Relaxed surfaces of Ca5B3N6 (Im-3m)

Miller indices refer to the conventional cell with roughly a = 7.3 Å. A slab's termination, or an adsorbate's site, needn't be the most stable one. Unless it was free, the lattice is the bulk crystal's, which may come from another functional.

A (100) slab with Ca2 beyond the crystal's formula (9 B, 17 Ca and 18 N atoms), relaxed in r2SCAN+rVV10:
44
Lattice="7.3223 0 0 0 7.3223 0 0 0 26.0035" pbc="T T F"
Ca 6.667 2.227 7.299
Ca 2.227 6.667 7.299
Ca 5.776 5.776 7.611
N 0.117 0.117 7.983
Ca 3.51 3.51 8.977
B 0.109 0.109 9.323
N 6.005 3.748 9.257
N 3.748 6.005 9.257
B 3.748 0.001 9.558
B 0.001 3.748 9.558
N 3.669 1.287 9.863
N 1.287 3.669 9.863
N 0.058 0.058 10.658
Ca 5.518 1.921 11.148
Ca 1.921 5.518 11.148
Ca 5.488 5.488 11.084
Ca 1.871 1.871 11.278
N 3.822 3.822 11.679
N 4.995 0.008 12.936
N 0.008 4.995 12.936
Ca 0 0 13.002
B 3.661 0 13.002
B 0 3.661 13.002
B 3.661 3.661 13.002
N 7.315 2.327 13.068
N 2.327 7.315 13.068
N 3.501 3.501 14.325
Ca 5.452 5.452 14.726
Ca 1.834 1.834 14.92
Ca 5.401 1.805 14.855
Ca 1.805 5.401 14.855
N 7.264 7.264 15.345
N 6.035 3.653 16.141
N 3.653 6.035 16.141
B 7.321 3.574 16.446
B 3.574 7.321 16.446
N 3.574 1.317 16.747
N 1.317 3.574 16.747
B 7.213 7.213 16.68
Ca 3.812 3.812 17.027
N 7.205 7.205 18.02
Ca 1.547 1.547 18.392
Ca 5.095 0.655 18.704
Ca 0.655 5.095 18.704

A (100) slab with Ca2 beyond the crystal's formula (18 B, 32 Ca and 36 N atoms), relaxed in r2SCAN+rVV10:
86
Lattice="7.3223 0 0 0 14.6447 0 0 0 26.0035" pbc="T T F"
Ca 5.229 1.305 7.249
Ca 6.622 5.191 7.416
Ca 1.537 1.916 7.619
Ca 1.836 8.805 7.749
Ca 5.449 9.013 7.711
N 7.189 7.449 8.002
N 7.13 0.591 8.136
Ca 3.693 3.868 9.104
Ca 3.601 11.245 9.09
N 3.694 1.401 9.208
B 7.26 7.335 9.337
B 7.264 0.137 9.367
N 3.66 8.693 9.387
B 7.291 10.801 9.44
B 3.647 0.079 9.484
N 6.065 3.904 9.522
N 1.306 10.717 9.481
N 5.949 10.791 9.476
N 1.372 3.481 9.613
B 0.052 3.655 9.594
B 3.658 7.361 9.602
N 3.636 6.071 9.88
N 3.619 13.451 9.853
N 0.011 7.263 10.669
N 0.042 14.475 10.679
Ca 5.544 1.848 11.004
Ca 5.519 12.804 11.11
Ca 1.979 1.769 11.172
Ca 1.791 5.444 11.167
Ca 5.468 5.493 11.232
Ca 1.882 9.165 11.182
Ca 5.414 9.203 11.186
Ca 1.786 12.772 11.18
N 3.758 3.496 11.658
N 3.64 10.914 11.673
N 4.995 0.054 12.943
N 0.065 2.331 12.914
Ca 0 0 13.002
B 3.661 0 13.002
B 3.717 3.608 12.993
B 0.026 3.661 12.977
N 7.313 4.995 13.043
Ca 0 7.322 13.002
N 2.327 7.289 12.995
B 3.661 7.322 13.002
N 4.996 7.356 13.009
N 0.009 9.649 12.96
B 3.605 11.037 13.01
B 7.296 10.984 13.027
N 7.257 12.314 13.089
N 2.327 14.59 13.06
N 3.683 3.73 14.33
N 3.565 11.148 14.346
Ca 5.537 1.873 14.823
Ca 1.909 5.442 14.817
Ca 5.441 5.48 14.822
Ca 1.854 9.152 14.772
Ca 5.531 9.201 14.836
Ca 5.343 12.876 14.831
Ca 1.803 1.84 14.893
Ca 1.779 12.797 15
N 7.28 0.169 15.325
N 7.311 7.382 15.334
N 3.686 8.574 16.124
N 3.703 1.194 16.151
B 3.664 7.284 16.401
B 7.27 10.99 16.41
N 5.95 11.164 16.391
N 1.374 3.854 16.527
N 6.017 3.928 16.522
N 1.257 10.741 16.482
B 3.675 14.566 16.52
B 0.032 3.843 16.564
N 3.663 5.952 16.616
B 0.059 14.507 16.636
B 0.062 7.31 16.667
N 3.628 13.243 16.796
Ca 3.722 3.399 16.914
Ca 3.629 10.777 16.9
N 0.192 14.054 17.868
N 0.133 7.195 18.002
Ca 1.873 5.632 18.293
Ca 5.487 5.84 18.254
Ca 5.786 12.729 18.384
Ca 0.7 9.454 18.588
Ca 2.093 13.34 18.755

A (100) slab with Ca6 beyond the crystal's formula (18 B, 36 Ca and 36 N atoms), relaxed in r2SCAN+rVV10:
90
Lattice="7.3223 0 0 0 14.6447 0 0 0 26.0035" pbc="T T F"
Ca 2.424 1.059 7.311
Ca 1.217 5.028 7.306
Ca 5.101 5.965 7.279
Ca 2.144 8.479 7.285
Ca 6.2 1.983 7.444
Ca 6.026 9.316 7.375
Ca 0.711 12.492 7.407
N 7.276 7.205 7.929
N 0.348 0.146 8.008
Ca 3.601 11.127 9.092
Ca 3.697 3.639 9.224
B 0.147 0.044 9.327
B 7.304 7.235 9.277
N 3.524 1.302 9.505
B 3.661 7.32 9.478
N 3.344 8.621 9.46
N 5.935 10.646 9.491
N 6.062 3.368 9.589
B 0.042 3.657 9.571
N 1.344 3.946 9.585
N 3.989 6.025 9.585
B 7.241 10.909 9.561
N 1.211 11.237 9.597
B 3.655 14.619 9.66
N 3.745 13.322 9.885
N 0.007 7.276 10.622
N 7.301 14.611 10.659
Ca 1.786 1.905 11.132
Ca 5.299 9.035 11.118
Ca 1.727 9.25 11.104
Ca 5.407 1.705 11.151
Ca 5.619 5.353 11.175
Ca 1.98 5.589 11.168
Ca 5.561 12.697 11.155
Ca 1.882 12.843 11.234
N 3.683 3.624 11.676
N 3.623 10.845 11.654
Ca 0 0 13.002
B 3.661 0 13.002
N 2.329 0.099 12.988
N 7.263 2.338 12.951
B 0.05 3.669 12.991
B 3.689 3.708 13.015
N 0.156 4.999 13.031
N 4.989 7.186 13.012
Ca 0 7.322 13.002
B 3.661 7.322 13.002
N 2.333 7.458 12.992
N 7.167 9.646 12.973
B 3.634 10.937 12.988
B 7.272 10.976 13.012
N 4.994 14.546 13.016
N 0.06 12.307 13.052
N 3.699 3.8 14.35
N 3.639 11.021 14.328
Ca 5.441 1.802 14.77
Ca 1.762 1.947 14.848
Ca 5.342 9.056 14.835
Ca 1.703 9.292 14.829
Ca 5.595 5.395 14.899
Ca 2.023 5.61 14.885
Ca 5.536 12.74 14.872
Ca 1.915 12.94 14.852
N 0.022 0.033 15.345
N 7.316 7.368 15.381
N 3.578 1.323 16.118
B 3.667 0.026 16.344
N 6.111 3.408 16.406
B 0.082 3.735 16.443
N 3.333 8.619 16.418
N 5.979 10.699 16.419
B 7.281 10.988 16.433
N 1.261 11.276 16.415
N 1.388 3.999 16.513
N 3.979 6.023 16.544
B 3.661 7.325 16.525
N 3.798 13.342 16.498
B 0.018 7.41 16.727
B 7.176 14.601 16.677
Ca 3.625 11.006 16.78
Ca 3.721 3.518 16.912
N 6.974 14.499 17.995
N 0.046 7.439 18.075
Ca 6.611 2.153 18.596
Ca 1.296 5.329 18.629
Ca 1.123 12.662 18.56
Ca 5.178 6.166 18.719
Ca 2.222 8.68 18.725
Ca 6.106 9.617 18.698
Ca 4.898 13.586 18.693

A (100) slab (9 B, 15 Ca and 18 N atoms), relaxed in r2SCAN+rVV10:
42
Lattice="7.3223 0 0 0 7.3223 0 0 0 26.0035" pbc="T T F"
Ca 1.771 1.838 7.717
Ca 1.771 5.484 7.717
N 0.582 0 8.088
Ca 3.951 3.661 9.162
B 0.167 0 9.344
N 1.417 3.661 9.313
B 3.547 0 9.475
N 3.514 1.34 9.517
N 3.514 5.983 9.517
B 0.089 3.661 9.553
N 6.135 3.661 9.89
N 7.202 0 10.666
Ca 5.482 1.775 11.135
Ca 5.482 5.547 11.135
Ca 1.844 1.885 11.173
Ca 1.844 5.437 11.173
N 3.564 3.661 11.664
Ca 0 0 13.002
N 2.329 0 12.96
B 3.661 0 13.002
N 4.994 0 13.043
N 0 2.325 13.002
B 0 3.661 13.002
B 3.661 3.661 13.002
N 0 4.997 13.002
N 3.759 3.661 14.339
Ca 5.479 1.885 14.83
Ca 5.479 5.437 14.83
Ca 1.84 1.775 14.868
Ca 1.84 5.547 14.868
N 0.12 0 15.338
N 1.188 3.661 16.114
B 3.776 0 16.529
N 3.808 1.34 16.487
B 7.233 3.661 16.45
N 3.808 5.983 16.487
B 7.156 0 16.66
N 5.905 3.661 16.69
Ca 3.372 3.661 16.841
N 6.741 0 17.916
Ca 5.551 1.838 18.286
Ca 5.551 5.484 18.286

A (100) slab with BCa7N4 beyond the crystal's formula (16 B, 32 Ca and 34 N atoms), relaxed in r2SCAN+rVV10:
82
Lattice="10.3553 0 0 0 10.3553 0 0 0 26.0035" pbc="T T F"
Ca 7.633 9.456 7.216
Ca 7.471 5.656 7.397
Ca 4.218 7.238 7.485
Ca 5.123 2.773 7.847
N 5.282 5.164 7.999
Ca 0.016 1.53 8.714
Ca 0.049 5.107 9.206
B 5.202 5.167 9.342
Ca 5.111 10.288 9.256
N 8.459 6.575 9.389
B 7.725 7.689 9.439
N 3.644 1.77 9.496
N 6.614 1.829 9.496
B 7.71 2.595 9.535
N 3.665 8.475 9.496
N 7.023 8.828 9.48
B 2.596 2.592 9.594
B 2.6 7.665 9.607
N 8.823 3.313 9.688
N 1.615 6.787 9.676
N 1.519 3.351 9.757
N 0.015 0.236 10.591
N 5.141 5.137 10.673
Ca 10.267 8.07 10.782
Ca 2.421 0.024 11.036
Ca 7.911 0.142 11.063
Ca 7.817 5.074 11.17
Ca 2.53 5.172 11.177
Ca 5.258 7.788 11.162
Ca 5.137 2.5 11.287
Ca 10.354 2.674 11.544
N 10.258 5.19 11.669
N 5.164 10.318 11.662
N 1.653 8.71 12.8
N 8.686 8.73 12.791
N 6.855 6.795 12.944
B 2.616 7.794 12.869
B 7.774 7.766 12.865
Ca 0 0 13.002
B 5.178 0 13.002
N 6.777 3.487 13.04
B 0 5.178 13.002
Ca 5.178 5.178 13.002
N 3.578 6.868 12.963
B 2.582 2.59 13.139
B 7.74 2.562 13.135
N 3.5 3.56 13.059
N 1.669 1.625 13.212
N 8.702 1.645 13.204
N 5.191 0.038 14.341
N 0.097 5.165 14.335
Ca 0.001 7.681 14.459
Ca 5.218 7.855 14.716
Ca 5.098 2.568 14.841
Ca 7.826 5.183 14.827
Ca 2.538 5.282 14.834
Ca 2.444 10.213 14.941
Ca 7.934 10.331 14.967
Ca 0.089 2.286 15.221
N 5.214 5.218 15.331
N 10.341 10.119 15.413
N 8.836 7.004 16.247
N 8.74 3.568 16.328
N 1.532 7.043 16.316
B 7.756 2.69 16.396
B 7.759 7.764 16.41
N 3.332 1.527 16.524
N 6.69 1.881 16.507
B 2.646 7.761 16.468
N 3.742 8.526 16.507
N 6.712 8.585 16.507
B 2.63 2.666 16.564
N 1.896 3.78 16.614
Ca 5.244 0.067 16.748
B 5.154 5.189 16.661
Ca 10.306 5.249 16.798
Ca 10.34 8.825 17.289
N 5.074 5.191 18.004
Ca 5.233 7.582 18.157
Ca 6.138 3.117 18.518
Ca 2.884 4.699 18.607
Ca 2.722 0.9 18.787

A (100) slab with B3Ca5N4 beyond the crystal's formula (18 B, 30 Ca and 34 N atoms), relaxed in r2SCAN+rVV10:
82
Lattice="10.3553 0 0 0 10.3553 0 0 0 26.0035" pbc="T T F"
Ca 1.851 1.631 7.585
Ca 8.504 1.631 7.585
Ca 0 8.212 7.826
Ca 5.178 7.602 7.877
N 0 0.245 8.018
Ca 0 5.074 8.967
Ca 5.178 0.158 9.055
B 0 0.165 9.357
B 5.178 5.466 9.432
N 1.489 7.051 9.412
N 8.866 7.051 9.412
B 2.581 7.825 9.424
B 7.774 7.825 9.424
N 3.667 8.602 9.518
N 6.688 8.602 9.518
N 3.434 1.627 9.631
N 6.921 1.627 9.631
N 1.637 3.561 9.733
N 8.718 3.561 9.733
B 2.606 2.662 9.793
B 7.749 2.662 9.793
N 5.178 5.015 10.647
N 0 0.032 10.682
Ca 2.525 5.327 11.046
Ca 7.83 5.327 11.046
Ca 5.178 2.568 11.125
Ca 2.621 10.295 11.121
Ca 7.734 10.295 11.121
Ca 0 2.682 11.237
Ca 0 7.746 11.184
Ca 5.178 7.899 11.244
N 5.178 0.012 11.662
N 0 5.333 11.669
N 3.547 6.833 12.938
N 6.808 6.833 12.938
Ca 0 0 13.002
B 5.178 0 13.002
N 1.653 1.642 13.033
N 8.702 1.642 13.033
B 2.598 2.585 13.03
B 7.757 2.585 13.03
B 0 5.178 13.002
Ca 5.178 5.178 13.002
B 2.598 7.77 12.974
B 7.757 7.77 12.974
N 1.653 8.714 12.97
N 8.702 8.714 12.97
N 3.547 3.522 13.066
N 6.808 3.522 13.066
N 0 5.023 14.334
N 5.178 10.343 14.342
Ca 5.178 2.457 14.76
Ca 0 2.61 14.819
Ca 0 7.674 14.767
Ca 2.621 0.06 14.882
Ca 7.734 0.06 14.882
Ca 5.178 7.788 14.879
Ca 2.525 5.028 14.957
Ca 7.83 5.028 14.957
N 0 10.323 15.321
N 5.178 5.34 15.356
B 2.606 7.694 16.21
B 7.749 7.694 16.21
N 1.637 6.794 16.271
N 8.718 6.794 16.271
N 3.434 8.728 16.373
N 6.921 8.728 16.373
N 3.667 1.753 16.486
N 6.688 1.753 16.486
B 2.581 2.53 16.58
B 7.774 2.53 16.58
N 1.489 3.304 16.591
N 8.866 3.304 16.591
B 5.178 4.889 16.571
B 0 10.191 16.646
Ca 5.178 10.198 16.949
Ca 0 5.282 17.037
N 0 10.11 17.985
Ca 5.178 2.754 18.127
Ca 0 2.143 18.177
Ca 1.851 8.724 18.419
Ca 8.504 8.724 18.419
